Relaxed crystal structures

NaIO2F2 (Cmcm), relaxed in r2SCAN:
{"group": "Cmcm", "cell": {"a": 6.963, "b": 7.291, "c": 7.344}, "sites": [["Na", "4a", 0, 0, 0], ["I", "4c", 0, 0.464, 0.25], ["O", "8f", 0, 0.3112, 0.0606], ["F", "8g", 0.2072, 0.9643, 0.25]]}

NaI2F (P-6m2), relaxed in r2SCAN:
{"group": "P-6m2", "cell": {"a": 4.186, "c": 8.067}, "sites": [["F", "1a", 0, 0, 0], ["Na", "1c", "1/3", "2/3", 0], ["I", "2g", 0, 0, 0.3316]]}

NaIOF2 (Cmcm), relaxed in r2SCAN:
{"group": "Cmcm", "cell": {"a": 7.02, "b": 6.987, "c": 7.166}, "sites": [["I", "4a", 0, 0, 0], ["O", "4c", 0, 0.1501, 0.25], ["Na", "4c", 0, 0.4782, 0.25], ["F", "8e", 0.2982, 0, 0]]}

IO2F (C2), relaxed in r2SCAN:
{"group": "I2", "cell": {"a": 6.939, "b": 4.779, "c": 8.313, "beta": 72.66}, "sites": [["I", "4c", 0.0106, 0, 0.2414], ["F", "2a", 0, 0.8358, 0], ["F", "2b", 0, 0.1074, 0.5], ["O", "4c", 0.262, 0.11, 0.1481], ["O", "4c", 0.8781, 0.3087, 0.2241]]}

NaI2O4F3 (C2/m), relaxed in r2SCAN:
{"group": "C2/m", "cell": {"a": 11.043, "b": 6.815, "c": 4.133, "beta": 105.37}, "sites": [["Na", "2a", 0, 0, 0], ["F", "2d", 0, 0.5, 0.5], ["I", "4i", 0.1907, 0.5, 0.44], ["F", "4i", 0.3644, 0.5, 0.3831], ["O", "8j", 0.1496, 0.2965, 0.1644]]}

NaI2O4F3 (C2/m), relaxed in HSE06:
{"group": "C2/m", "cell": {"a": 10.892, "b": 6.7, "c": 4.637, "beta": 103.6}, "sites": [["Na", "2a", 0, 0, 0], ["F", "2d", 0, 0.5, 0.5], ["I", "4i", 0.1903, 0.5, 0.4257], ["F", "4i", 0.36, 0.5, 0.3566], ["O", "8j", 0.1486, 0.2903, 0.1933]]}

NaIF4 (I4/mcm), relaxed in r2SCAN:
{"group": "I4/mcm", "cell": {"a": 5.893, "c": 10.84}, "sites": [["Na", "4a", 0, 0, 0.25], ["I", "4d", 0, 0.5, 0], ["F", "16l", 0.168, 0.668, 0.1379]]}

NaIOF2 (Cmc21), relaxed in r2SCAN:
{"group": "Cmc2_1", "cell": {"a": 6.975, "b": 7.028, "c": 7.321}, "sites": [["I", "4a", 0, 0.0202, 0.01], ["O", "4a", 0, 0.1616, 0.2287], ["Na", "4a", 0, 0.4855, 0.2518], ["F", "8b", 0.2994, 0.0156, 0.0029]]}

NaIOF4 (I4), relaxed in r2SCAN:
{"group": "I4", "cell": {"a": 5.791, "c": 9.057}, "sites": [["I", "2a", 0, 0, 0], ["O", "2a", 0, 0, 0.1917], ["Na", "2a", 0, 0, 0.4385], ["F", "8c", 0.2854, 0.1896, -0.001]]}
